Relaxed structures: I4/mcm RbN3(112) on P63/mmc MoSe2(0001)

2 cells of RbN3(112) on 11 of MoSe2(0001), with [1-10] along [5-4-10]; the film is strained by +4.9% and −2.2% in the plane and +1.0% along its normal. The learned potential PET-MAD placed the film on the substrate, for up to three pairs of terminations. DFT then relaxed up to 6 Å on each side of the interface, with the rest of the substrate held and the rest of the film rigid, and the same atoms of each slab alone.

The interface (44 Mo, 84 N, 28 Rb and 88 Se atoms), relaxed in r2SCAN+rVV10:
244
Lattice="-1.655 8.5995 0 -11.5849 -2.8665 0 0 0 57.6" pbc="T T F"
Se -9.925 -1.911 6.932
Se -11.58 0.955 6.932
Se -8.27 0.955 6.932
Se -4.96 0.955 6.932
Se -1.65 0.955 6.932
Se -9.925 3.822 6.932
Se -6.615 3.822 6.932
Se -3.305 3.822 6.932
Se -8.27 6.688 6.932
Se -4.96 6.688 6.932
Se -1.65 6.688 6.932
Mo -11.582 -0.956 8.587
Mo -8.272 -0.956 8.587
Mo -4.962 -0.956 8.587
Mo -9.927 1.91 8.587
Mo -6.617 1.91 8.587
Mo -3.307 1.91 8.587
Mo -11.582 4.777 8.587
Mo -8.272 4.777 8.587
Mo -4.962 4.777 8.587
Mo -1.652 4.777 8.587
Mo -3.307 7.643 8.587
Se -9.928 -1.912 10.236
Se -11.582 0.954 10.236
Se -8.273 0.954 10.236
Se -4.963 0.954 10.236
Se -1.653 0.954 10.236
Se -9.928 3.821 10.236
Se -6.617 3.821 10.236
Se -3.308 3.821 10.236
Se -8.273 6.687 10.236
Se -4.963 6.687 10.236
Se -1.653 6.687 10.236
Se -11.585 -0.955 13.521
Se -8.275 -0.956 13.521
Se -4.965 -0.955 13.521
Se -9.93 1.911 13.521
Se -6.62 1.911 13.521
Se -3.31 1.911 13.521
Se -11.585 4.777 13.521
Se -8.275 4.778 13.521
Se -4.965 4.777 13.521
Se -1.655 4.777 13.521
Se -3.31 7.644 13.521
Mo -9.93 -1.911 15.18
Mo -11.585 0.956 15.18
Mo -8.275 0.956 15.18
Mo -4.965 0.956 15.18
Mo -1.655 0.956 15.18
Mo -9.93 3.822 15.18
Mo -6.62 3.822 15.18
Mo -3.31 3.822 15.18
Mo -8.275 6.689 15.18
Mo -4.965 6.689 15.18
Mo -1.655 6.689 15.18
Se -11.585 -0.955 16.839
Se -8.275 -0.956 16.839
Se -4.965 -0.955 16.839
Se -9.93 1.911 16.839
Se -6.62 1.911 16.839
Se -3.31 1.911 16.839
Se -11.585 4.777 16.839
Se -8.275 4.778 16.839
Se -4.965 4.777 16.839
Se -1.655 4.777 16.839
Se -3.31 7.644 16.839
Se -9.93 -1.911 20.084
Se -11.585 0.956 20.084
Se -8.275 0.956 20.084
Se -4.965 0.956 20.084
Se -1.655 0.956 20.084
Se -9.93 3.822 20.084
Se -6.62 3.822 20.084
Se -3.31 3.822 20.084
Se -8.275 6.689 20.084
Se -4.965 6.689 20.084
Se -1.655 6.689 20.084
Mo -11.585 -0.955 21.743
Mo -8.275 -0.956 21.743
Mo -4.965 -0.955 21.743
Mo -9.93 1.911 21.743
Mo -6.62 1.911 21.743
Mo -3.31 1.911 21.743
Mo -11.585 4.777 21.743
Mo -8.275 4.778 21.743
Mo -4.965 4.777 21.743
Mo -1.655 4.777 21.743
Mo -3.31 7.644 21.743
Se -9.93 -1.911 23.402
Se -11.585 0.956 23.402
Se -8.275 0.956 23.402
Se -4.965 0.956 23.402
Se -1.655 0.956 23.402
Se -9.93 3.822 23.402
Se -6.62 3.822 23.402
Se -3.31 3.822 23.402
Se -8.275 6.689 23.402
Se -4.965 6.689 23.402
Se -1.655 6.689 23.402
Se -4.969 -0.961 26.648
Se -3.305 1.909 26.642
Se -4.964 4.779 26.641
Se -11.572 -0.953 26.665
Se -8.279 -0.958 26.667
Se -9.931 1.907 26.664
Se -6.622 1.908 26.654
Se -11.581 4.778 26.663
Se -8.278 4.774 26.66
Se -1.641 4.777 26.658
Se -3.303 7.642 26.654
Mo -9.927 -1.919 28.329
Mo -11.579 0.954 28.328
Mo -8.277 0.956 28.319
Mo -4.957 0.951 28.302
Mo -1.654 0.961 28.303
Mo -9.935 3.814 28.32
Mo -6.608 3.824 28.307
Mo -3.312 3.823 28.296
Mo -8.273 6.689 28.314
Mo -4.97 6.683 28.303
Mo -1.648 6.687 28.316
Se -3.321 7.647 29.948
Se -11.587 -0.965 29.979
Se -8.269 -0.956 29.983
Se -4.962 -0.954 29.966
Se -9.926 1.911 29.99
Se -6.602 1.913 29.951
Se -3.309 1.914 29.958
Se -11.582 4.77 29.986
Se -8.266 4.766 29.959
Se -4.956 4.78 29.965
Se -1.667 4.774 29.964
N -11.797 2.781 32.853
N -6.075 4.249 33.033
N -10.013 0.032 33.111
N -9.887 -2.322 33.184
N -9.948 -1.144 33.153
N -3.929 -0.964 33.224
N -4.155 0.194 33.221
N -4.383 1.35 33.21
Rb -1.561 3.078 33.211
Rb -8.296 6.036 33.249
Rb -7.415 1.702 33.31
N -10.773 3.106 33.32
Rb -2.464 7.357 33.298
N -4.995 4.507 33.402
N -9.742 3.428 33.798
N -3.906 4.766 33.782
N -7.44 -0.577 35.326
N -1.633 0.847 35.291
Rb -9.886 1.042 35.956
Rb -4.092 2.47 35.953
N -1.359 4.186 36.023
Rb -10.719 5.414 35.968
Rb -4.913 6.827 35.982
N -6.57 -0.354 36.09
N -0.778 1.072 36.07
N -7.188 2.802 36.086
N -7.402 3.959 36.073
N -7.614 5.118 36.067
N -1.575 5.343 36.051
N -1.79 6.501 36.085
N -11.509 -1.57 36.847
N -5.702 -0.131 36.851
N -10.313 3.189 37.81
N -4.52 4.622 37.81
N -8.874 -2.134 38.877
N -9.055 -0.964 38.894
N -3.082 -0.7 38.877
N -9.227 0.207 38.908
N -3.262 0.47 38.894
N -3.435 1.64 38.908
Rb -6.611 1.981 38.898
N -9.874 3.338 38.893
Rb -0.819 3.414 38.898
N -4.081 4.771 38.893
Rb -7.363 6.13 38.894
Rb -1.571 7.563 38.894
N -9.439 3.493 39.977
N -3.647 4.926 39.977
N -6.061 -0.263 40.668
N -0.269 1.17 40.668
N -12.07 1.58 41.735
N -6.278 3.013 41.735
N -11.415 -1.548 41.751
N -5.622 -0.115 41.751
Rb -8.904 1.244 41.752
Rb -3.112 2.677 41.752
N -12.251 2.75 41.751
N -12.423 3.92 41.766
N -6.458 4.183 41.751
N -6.631 5.354 41.766
Rb -9.807 5.695 41.756
Rb -4.015 7.128 41.756
N -10.98 -1.393 42.835
N -5.188 0.04 42.835
N -9.257 3.45 43.525
N -3.465 4.884 43.525
N -7.819 -1.872 44.592
N -7.999 -0.703 44.609
N -2.026 -0.439 44.592
N -8.172 0.468 44.623
N -2.207 0.731 44.609
Rb -11.348 0.809 44.613
N -2.38 1.901 44.623
Rb -5.556 2.242 44.613
N -8.818 3.599 44.608
Rb -12.1 4.958 44.609
N -3.026 5.032 44.608
Rb -6.308 6.391 44.609
N -8.384 3.754 45.692
N -2.592 5.187 45.692
N -11.346 -1.532 46.712
N -5.554 -0.099 46.712
N -10.495 -1.318 47.491
N -4.702 0.116 47.491
Rb -7.994 1.531 47.543
N -11.096 1.844 47.485
N -11.331 2.995 47.508
Rb -2.202 2.964 47.543
N -5.304 3.277 47.485
N -11.57 4.147 47.514
N -5.539 4.429 47.508
N -5.778 5.58 47.514
Rb -8.862 5.873 47.583
Rb -3.069 7.306 47.583
N -9.642 -1.103 48.274
N -3.85 0.33 48.274
N -9.021 3.526 49.745
N -3.229 4.96 49.745
N -7.957 3.791 50.183
N -2.164 5.225 50.183
N -7.145 0.625 50.281
Rb -10.39 0.946 50.328
N -1.352 2.058 50.281
Rb -4.597 2.379 50.328
Rb -11.388 5.198 50.347
Rb -5.595 6.631 50.347
N -7.144 -0.549 50.38
N -1.351 0.884 50.38
N -7.141 -1.722 50.479
N -1.349 -0.289 50.479
N -6.9 4.059 50.601
N -1.107 5.492 50.601

The strained slab of I4/mcm RbN3(112) alone (84 N and 28 Rb atoms), relaxed in r2SCAN+rVV10:
112
Lattice="-1.655 8.5995 0 -11.5849 -2.8665 0 0 0 30.72" pbc="T T F"
N -11.819 2.871 6.527
N -6.025 4.306 6.516
N -9.935 0.067 6.653
N -4.146 1.5 6.656
N -9.936 -1.107 6.754
N -4.143 0.325 6.755
Rb -7.319 1.736 6.795
Rb -1.528 3.167 6.798
Rb -8.322 5.99 6.811
Rb -2.531 7.421 6.813
N -9.94 -2.283 6.853
N -4.142 -0.851 6.852
N -4.972 4.574 6.949
N -10.764 3.141 6.953
N -9.7 3.41 7.396
N -3.911 4.841 7.399
N -7.418 -0.561 8.848
N -1.627 0.871 8.85
Rb -9.867 1.052 9.524
Rb -4.074 2.485 9.526
N -6.576 -0.348 9.645
N -0.783 1.084 9.645
N -7.153 2.789 9.62
N -7.388 3.943 9.63
N -1.362 4.221 9.622
N -7.62 5.097 9.646
Rb -10.736 5.405 9.567
N -1.597 5.375 9.632
N -1.829 6.529 9.649
Rb -4.944 6.839 9.568
N -11.526 -1.567 10.438
N -5.735 -0.134 10.439
N -10.34 3.181 11.415
N -4.547 4.614 11.415
N -8.901 -2.142 12.482
N -9.081 -0.972 12.499
N -3.108 -0.709 12.482
N -9.254 0.198 12.514
N -3.289 0.461 12.499
N -3.462 1.632 12.514
Rb -6.638 1.973 12.503
N -9.9 3.33 12.498
Rb -0.846 3.406 12.503
N -4.108 4.763 12.498
Rb -7.39 6.122 12.499
Rb -1.597 7.555 12.499
N -9.466 3.485 13.582
N -3.674 4.918 13.582
N -6.088 -0.271 14.273
N -0.296 1.162 14.273
N -12.097 1.572 15.34
N -6.304 3.005 15.34
N -11.441 -1.556 15.355
N -5.649 -0.123 15.355
Rb -8.931 1.236 15.357
N -12.277 2.742 15.356
Rb -3.138 2.669 15.357
N -12.45 3.912 15.371
N -6.485 4.175 15.356
N -6.658 5.345 15.371
Rb -9.834 5.687 15.361
Rb -4.042 7.12 15.361
N -11.007 -1.401 16.44
N -5.215 0.032 16.44
N -9.284 3.442 17.13
N -3.492 4.875 17.13
N -7.845 -1.881 18.197
N -8.026 -0.711 18.214
N -2.053 -0.447 18.197
N -8.199 0.46 18.228
N -2.233 0.723 18.214
Rb -11.375 0.801 18.218
N -2.406 1.893 18.228
Rb -5.583 2.234 18.218
N -8.845 3.591 18.213
Rb -12.127 4.95 18.214
N -3.053 5.024 18.213
Rb -6.334 6.383 18.214
N -8.411 3.746 19.297
N -2.618 5.179 19.297
N -11.373 -1.54 20.316
N -5.581 -0.107 20.316
N -10.522 -1.326 21.096
N -4.729 0.108 21.096
Rb -8.021 1.523 21.148
N -11.123 1.836 21.09
N -11.358 2.987 21.113
Rb -2.228 2.956 21.148
N -5.331 3.269 21.09
N -11.597 4.139 21.119
N -5.566 4.421 21.113
N -5.804 5.572 21.119
Rb -8.889 5.865 21.188
Rb -3.096 7.298 21.188
N -9.669 -1.112 21.879
N -3.876 0.322 21.879
N -9.048 3.518 23.35
N -3.255 4.951 23.35
N -7.984 3.783 23.788
N -2.191 5.216 23.788
N -7.171 0.617 23.886
Rb -10.416 0.937 23.933
N -1.379 2.05 23.886
Rb -4.624 2.371 23.933
N -7.171 -0.557 23.985
N -1.378 0.876 23.985
Rb -11.415 5.189 23.952
Rb -5.622 6.623 23.952
N -7.168 -1.73 24.084
N -1.375 -0.297 24.084
N -6.926 4.051 24.206
N -1.134 5.484 24.206
